Relaxed structures from a DFT study of one Ni atom on free-standing graphene with a Stone-Wales defect

They can include metastable forms and reference structures, such as a clean host or a free molecule. Learned potentials proposed many of the starting structures, and made any amorphous part.

A slab (C72Ni, net moment 2 μB), relaxed in r2SCAN+rVV10:
73
Lattice="14.7285 0 0 -7.3642 12.7552 0 0 0 14" pbc="T T F"
C 6.638 10.091 5.925
C 6.695 8.719 6.013
C 5.407 10.796 5.976
C 5.465 8.053 6.12
C 4.223 8.769 6.129
C 4.188 10.169 6.056
C 7.737 10.926 6.11
C 7.954 8.099 6.185
C 3.02 10.949 6.231
C 5.594 12.167 6.202
C 7.989 6.69 6.334
C 9.133 8.894 6.293
C -5.673 10.351 6.316
C 7.077 12.228 6.27
C 3.119 12.366 6.341
C 11.779 0.277 6.364
C 6.762 5.991 6.419
C 5.51 6.681 6.365
C 3.012 8.123 6.372
C 1.788 8.863 6.435
C 1.782 10.276 6.365
C 9.247 0.334 6.485
C 9.258 4.576 6.545
C 9.225 5.997 6.46
C 10.424 6.745 6.504
C -4.354 8.186 6.452
C -3.148 8.92 6.542
C 0.562 10.999 6.49
C 0.61 12.411 6.537
C 9.278 1.746 6.558
C 11.799 1.706 6.566
C 10.54 2.429 6.575
C 8.037 2.462 6.632
C 8.026 3.877 6.592
C 10.5 3.862 6.606
C 6.789 4.591 6.602
C -3.07 6.033 6.643
C 4.294 6.03 6.615
C 3.055 6.744 6.615
C -1.907 8.204 6.621
C 0.562 8.187 6.607
C -0.675 8.901 6.598
C -0.687 10.317 6.564
C -3.19 10.354 6.579
C -1.928 11.035 6.626
C -4.448 11.082 6.568
C 6.74 0.369 6.671
C 6.789 1.78 6.722
C 11.708 4.593 6.689
C -1.873 6.781 6.702
C -1.897 12.447 6.716
C 13.035 2.43 6.797
C -1.776 3.884 6.844
C 5.563 3.914 6.792
C -0.638 6.087 6.845
C 0.588 6.786 6.786
C -4.437 12.511 6.825
C 4.231 0.413 6.872
C 0.304 0.533 6.9
C 5.57 2.502 6.861
C 4.338 4.651 6.86
C 1.839 6.093 6.857
C 1.772 0.611 7.041
C -0.374 1.849 7.014
C 4.33 1.827 7.004
C -0.602 4.676 6.984
C 3.127 4.005 7.11
C 1.884 4.721 7.107
C 3.164 2.605 7.197
C 0.652 4.053 7.186
C 1.945 1.967 7.268
C 0.71 2.679 7.26
Ni 6.516 12.222 8.075

A slab (C72Ni, net moment 2 μB), relaxed in r2SCAN+rVV10:
73
Lattice="14.7285 0 0 -7.3642 12.7552 0 0 0 14" pbc="T T F"
C 6.627 10.069 6.075
C 5.404 10.782 6.077
C 6.697 8.705 6.206
C 4.192 10.149 6.207
C 7.721 10.925 6.216
C 5.585 12.151 6.235
C 5.472 8.038 6.346
C 4.233 8.755 6.346
C 7.041 12.236 6.331
C 11.797 0.257 6.439
C 7.961 8.084 6.372
C 9.141 8.867 6.441
C -5.664 10.335 6.416
C 3.031 10.934 6.374
C 3.131 12.353 6.445
C 7.997 6.677 6.536
C 1.795 10.262 6.536
C 9.262 0.322 6.602
C 9.237 5.984 6.635
C 5.522 6.673 6.62
C 3.025 8.114 6.618
C -4.341 8.17 6.591
C 1.802 8.852 6.649
C 0.578 10.988 6.635
C -4.415 11.072 6.605
C 9.292 1.734 6.685
C 11.814 1.691 6.654
C 10.555 2.414 6.693
C 10.514 3.847 6.743
C 9.271 4.562 6.713
C 6.773 5.98 6.653
C 10.436 6.731 6.658
C -3.131 8.905 6.668
C -3.16 10.336 6.67
C -0.669 10.305 6.705
C -1.908 11.024 6.734
C 0.628 12.4 6.665
C 6.759 0.359 6.803
C 0.312 0.572 6.786
C 8.052 2.45 6.79
C 8.04 3.865 6.777
C 6.803 4.58 6.825
C 11.721 4.581 6.827
C -3.057 6.02 6.794
C -1.893 8.19 6.775
C 0.575 8.176 6.816
C -0.661 8.889 6.765
C -1.875 12.437 6.83
C -4.404 12.511 6.84
C 6.804 1.769 6.88
C 13.049 2.421 6.87
C 4.309 6.024 6.889
C 3.07 6.739 6.888
C -1.86 6.768 6.866
C 4.26 0.409 6.975
C 1.77 0.618 7.015
C -0.357 1.851 7.028
C 5.586 2.491 7.047
C -1.764 3.873 6.967
C 5.578 3.904 7.022
C -0.627 6.076 7.033
C 0.6 6.777 7.011
C 4.353 4.642 7.119
C -0.592 4.664 7.145
C 1.851 6.088 7.115
C 4.345 1.815 7.157
C 3.138 3.992 7.344
C 1.894 4.71 7.342
C 1.949 1.961 7.366
C 3.17 2.587 7.366
C 0.719 2.667 7.351
C 0.66 4.042 7.36
Ni -6.085 11.648 7.925

A slab (C72Ni, net moment 2 μB), relaxed in r2SCAN+rVV10:
73
Lattice="14.7285 0 0 -7.3642 12.7552 0 0 0 14" pbc="T T F"
C 6.636 10.073 6.113
C 5.404 10.784 6.113
C 6.695 8.703 6.247
C 4.187 10.15 6.247
C 7.747 10.923 6.17
C 5.584 12.172 6.17
C 7.077 12.26 6.182
C 11.774 0.268 6.38
C 5.467 8.041 6.375
C 7.955 8.081 6.366
C 4.228 8.757 6.375
C 9.136 8.875 6.413
C -5.657 10.332 6.38
C 3.019 10.931 6.366
C 3.116 12.351 6.413
C 7.988 6.673 6.515
C 1.783 10.255 6.515
C 9.244 0.317 6.564
C 9.275 1.728 6.638
C 11.796 1.69 6.614
C 6.762 5.974 6.622
C 9.225 5.978 6.605
C 5.512 6.666 6.6
C 10.425 6.725 6.629
C 3.015 8.107 6.6
C -4.35 8.165 6.564
C 1.791 8.845 6.622
C -3.143 8.897 6.638
C 0.563 10.979 6.605
C -4.437 11.062 6.614
C 0.609 12.392 6.629
C 8.034 2.443 6.736
C 10.537 2.411 6.652
C 10.499 3.842 6.709
C 8.024 3.858 6.727
C 9.256 4.556 6.675
C -1.904 8.181 6.736
C -0.673 8.879 6.727
C -3.182 10.332 6.652
C -0.684 10.295 6.675
C -1.924 11.014 6.709
C 6.739 0.349 6.759
C 6.786 1.76 6.823
C 6.788 4.571 6.771
C 11.708 4.571 6.794
C -3.069 6.012 6.759
C 4.295 6.011 6.83
C 3.056 6.726 6.83
C -1.871 6.758 6.824
C 0.562 8.165 6.771
C -1.897 12.426 6.794
C 4.228 0.391 6.942
C 0.289 0.502 6.928
C 13.033 2.404 6.869
C -1.778 3.858 6.942
C 5.561 3.891 6.949
C 0.587 6.763 6.949
C -4.436 12.49 6.869
C 5.567 2.479 6.98
C 4.335 4.625 7.036
C -0.639 6.062 6.98
C 1.836 6.068 7.036
C 1.762 0.579 7.084
C -0.381 1.816 7.084
C 4.326 1.801 7.102
C -0.605 4.648 7.102
C 3.156 2.57 7.305
C 0.645 4.019 7.305
C 3.12 3.972 7.256
C 1.878 4.689 7.256
C 1.935 1.928 7.351
C 0.701 2.641 7.351
Ni 6.73 11.658 7.887

A slab (C72Ni, net moment 2 μB), relaxed in r2SCAN+rVV10:
73
Lattice="14.7285 0 0 -7.3642 12.7552 0 0 0 14" pbc="T T F"
C 6.64 10.074 6.062
C 5.41 10.776 6.061
C 6.697 8.705 6.172
C 4.193 10.154 6.176
C 7.733 10.913 6.24
C 5.604 12.149 6.223
C 5.468 8.042 6.295
C 7.956 8.092 6.346
C 4.227 8.757 6.297
C 7.078 12.216 6.349
C 11.786 0.262 6.426
C 9.135 8.888 6.434
C -5.674 10.345 6.442
C 3.023 10.937 6.353
C 3.111 12.349 6.44
C 7.992 6.684 6.505
C 1.786 10.264 6.511
C 9.249 0.324 6.594
C 11.799 1.711 6.619
C 6.767 5.985 6.607
C 9.229 5.994 6.617
C 5.515 6.674 6.564
C 3.019 8.116 6.567
C -4.35 8.182 6.594
C 1.794 8.855 6.613
C 0.567 10.991 6.623
C 9.28 1.74 6.672
C 10.534 2.43 6.677
C 8.031 3.872 6.748
C 10.503 3.859 6.734
C 9.261 4.573 6.693
C 10.427 6.743 6.654
C -3.143 8.914 6.68
C -3.185 10.348 6.695
C -0.682 10.31 6.702
C -1.923 11.028 6.743
C -4.441 11.076 6.663
C 0.614 12.403 6.657
C 6.745 0.362 6.795
C 0.34 0.554 6.813
C 8.042 2.455 6.77
C 6.795 4.585 6.784
C 11.711 4.595 6.831
C -3.067 6.033 6.797
C 4.303 6.026 6.834
C 3.064 6.741 6.836
C -1.902 8.199 6.778
C 0.567 8.18 6.792
C -0.67 8.895 6.758
C -1.891 12.44 6.83
C 6.794 1.773 6.861
C 13.039 2.44 6.855
C -1.868 6.777 6.868
C -4.427 12.51 6.885
C 4.239 0.408 6.974
C 1.784 0.615 7.049
C -0.348 1.841 7.035
C 5.578 2.495 7.021
C -1.773 3.893 6.98
C 5.571 3.908 6.981
C -0.633 6.083 7.03
C 0.594 6.782 6.989
C 4.338 1.82 7.142
C 4.348 4.647 7.075
C 1.847 6.09 7.079
C -0.598 4.671 7.151
C 3.136 3.997 7.316
C 1.892 4.715 7.318
C 1.953 1.957 7.362
C 3.174 2.595 7.353
C 0.727 2.67 7.376
C 0.659 4.041 7.358
Ni 13.13 0.549 7.939

A slab (C72Ni), relaxed in r2SCAN+rVV10:
73
Lattice="14.7285 0 0 -7.3642 12.7552 0 0 0 14" pbc="T T F"
C 1.236 0.046 5.885
C 7.942 11.662 5.884
C 1.954 0.551 6.996
C 7.864 10.787 6.996
Ni 14.541 0.107 7.263
C -5.576 10.251 7.414
C -4.302 12.458 7.415
C 1.873 1.899 7.474
C 6.655 10.183 7.474
C -4.357 11.018 7.463
C -0.597 1.844 7.608
C 0.615 2.566 7.611
C 5.449 10.939 7.612
C 5.468 12.349 7.609
C 4.272 0.386 7.702
C 9.165 8.862 7.701
C -3.133 10.312 7.709
C 11.655 0.338 7.768
C 4.287 1.807 7.807
C 11.659 1.771 7.811
C 3.068 2.541 7.793
C 12.898 2.491 7.767
C 0.598 3.959 7.833
C 7.942 8.138 7.807
C -4.333 8.166 7.829
C 6.697 8.827 7.793
C -3.119 8.89 7.815
C 4.235 10.257 7.834
C -1.894 11.01 7.816
C -1.874 12.424 7.83
C 6.722 0.371 7.925
C 9.184 0.361 7.926
C 9.195 1.776 7.945
C 10.437 2.477 7.909
C -1.854 3.916 7.866
C 10.423 3.903 7.944
C -0.639 4.642 7.901
C 11.643 4.62 7.924
C -3.096 6.041 7.939
C 10.403 6.747 7.922
C -1.889 8.181 7.919
C -0.666 10.3 7.92
C 3.024 10.987 7.903
C 0.583 12.415 7.941
C 3.045 12.402 7.868
C 6.735 1.786 7.965
C 5.506 2.499 7.96
C 7.967 2.488 7.992
C 3.052 3.942 7.986
C 7.963 3.905 8.022
C 1.822 4.65 7.968
C 9.193 4.611 7.991
C 9.184 6.029 7.963
C -0.65 6.057 7.976
C 7.952 6.736 7.959
C -1.879 6.763 7.952
C 0.575 6.761 8.026
C 5.476 8.14 7.986
C 0.567 8.176 8.02
C -0.662 8.885 7.954
C 1.796 8.876 8.027
C 4.248 8.851 7.969
C 1.793 10.289 7.978
C 0.567 11.001 7.954
C 5.504 3.914 8.054
C 4.276 4.629 8.081
C 6.734 4.615 8.066
C 4.265 6.041 8.116
C 6.726 6.03 8.053
C 1.808 6.055 8.058
C 5.493 6.737 8.081
C 3.035 6.751 8.102
C 3.024 8.161 8.058

A slab (C72Ni), relaxed in r2SCAN+rVV10:
73
Lattice="14.7285 0 0 -7.3642 12.7552 0 0 0 14" pbc="T T F"
C 7.743 11.702 5.855
Ni 13.968 0.423 6.086
C 1.042 0.043 6.161
C 7.877 10.685 6.823
C 2.015 0.544 6.963
C -0.623 1.952 7.093
C 5.396 12.321 7.157
C -5.564 10.224 7.256
C -4.33 11.006 7.312
C -4.249 12.451 7.293
C 1.885 1.885 7.388
C 12.878 2.544 7.444
C 0.609 2.565 7.406
C 6.678 10.16 7.355
C 5.464 10.935 7.408
C 11.622 0.345 7.459
C 11.645 1.789 7.514
C -3.115 10.304 7.612
C 4.3 0.379 7.654
C 10.433 2.485 7.749
C -1.861 3.936 7.724
C 9.177 8.857 7.654
C 3.04 12.407 7.71
C 9.186 0.366 7.827
C 4.289 1.798 7.807
C 9.196 1.78 7.843
C 3.067 2.533 7.781
C 0.598 3.94 7.777
C 10.422 3.909 7.85
C -0.634 4.641 7.824
C 11.639 4.631 7.842
C 7.953 8.14 7.812
C -4.322 8.167 7.794
C 6.71 8.825 7.783
C -3.104 8.886 7.754
C 4.259 10.265 7.765
C -1.877 11.005 7.751
C 3.04 10.99 7.812
C -1.853 12.418 7.784
C 6.736 0.369 7.894
C 6.74 1.784 7.949
C -3.093 6.047 7.905
C -0.64 6.053 7.947
C -1.87 6.762 7.921
C 10.409 6.751 7.907
C -1.876 8.179 7.88
C -0.646 8.881 7.921
C -0.65 10.296 7.876
C 1.812 10.29 7.936
C 0.583 10.999 7.91
C 0.594 12.415 7.891
C 5.509 2.495 7.97
C 7.97 2.489 7.952
C 3.053 3.931 7.991
C 7.966 3.906 8.005
C 1.819 4.635 7.974
C 9.195 4.613 7.959
C 9.19 6.031 7.961
C 7.96 6.738 7.982
C 0.584 6.758 8.022
C 5.49 8.144 7.998
C 0.581 8.173 8.009
C 1.811 8.877 8.016
C 4.265 8.861 7.965
C 5.507 3.91 8.074
C 4.278 4.623 8.104
C 6.738 4.614 8.083
C 1.813 6.046 8.068
C 4.271 6.038 8.145
C 6.733 6.031 8.083
C 3.042 6.748 8.121
C 5.501 6.738 8.113
C 3.038 8.164 8.065

A slab (C72Ni, net moment 2 μB), relaxed in r2SCAN+rVV10:
73
Lattice="14.7285 0 0 -7.3642 12.7552 0 0 0 14" pbc="T T F"
C 5.512 3.913 5.916
C 4.282 4.627 5.882
C 6.742 4.617 5.918
C 1.817 6.05 5.917
C 4.276 6.041 5.85
C 6.737 6.035 5.924
C 5.505 6.741 5.893
C 3.047 6.752 5.873
C 3.042 8.168 5.938
C 6.745 1.787 6.043
C 5.514 2.498 6.015
C 7.975 2.492 6.047
C 3.057 3.934 5.987
C 7.97 3.909 5.998
C 1.823 4.638 6.006
C 9.199 4.617 6.048
C 9.194 6.034 6.049
C -0.636 6.057 6.042
C 7.964 6.741 6.031
C 0.588 6.761 5.966
C 5.494 8.146 6.017
C 0.585 8.177 5.984
C 1.815 8.88 5.983
C 4.269 8.864 6.047
C 6.74 0.372 6.098
C -3.089 6.05 6.096
C -1.866 6.765 6.075
C 10.413 6.754 6.1
C -1.871 8.182 6.115
C -0.642 8.885 6.074
C -0.645 10.299 6.119
C 1.816 10.293 6.068
C 0.587 11.003 6.089
C 0.599 12.418 6.107
C 9.19 0.369 6.176
C 4.293 1.801 6.172
C 9.201 1.784 6.16
C 3.071 2.535 6.195
C 0.602 3.943 6.204
C 10.426 3.912 6.155
C -0.63 4.644 6.163
C 11.643 4.634 6.158
C 7.957 8.143 6.204
C -4.318 8.17 6.213
C 6.713 8.827 6.236
C -3.099 8.889 6.246
C -1.873 11.008 6.241
C 3.044 10.993 6.199
C -1.848 12.421 6.203
C 4.304 0.381 6.328
C 10.438 2.488 6.256
C -1.857 3.939 6.27
C 4.263 10.267 6.251
C 3.045 12.41 6.299
C 9.181 8.86 6.358
C -3.111 10.308 6.383
C 11.649 1.792 6.49
C 11.626 0.348 6.551
C 1.888 1.888 6.588
C 12.883 2.547 6.552
C 0.613 2.568 6.575
C 5.467 10.937 6.611
C 6.682 10.163 6.665
C -4.325 11.01 6.683
C -4.245 12.455 6.692
C -5.559 10.228 6.751
C -0.616 1.956 6.896
C 5.399 12.324 6.858
C 2.019 0.548 7.018
C 7.884 10.69 7.189
C 1.05 0.053 7.827
Ni 13.979 0.433 7.915
C 7.755 11.714 8.15
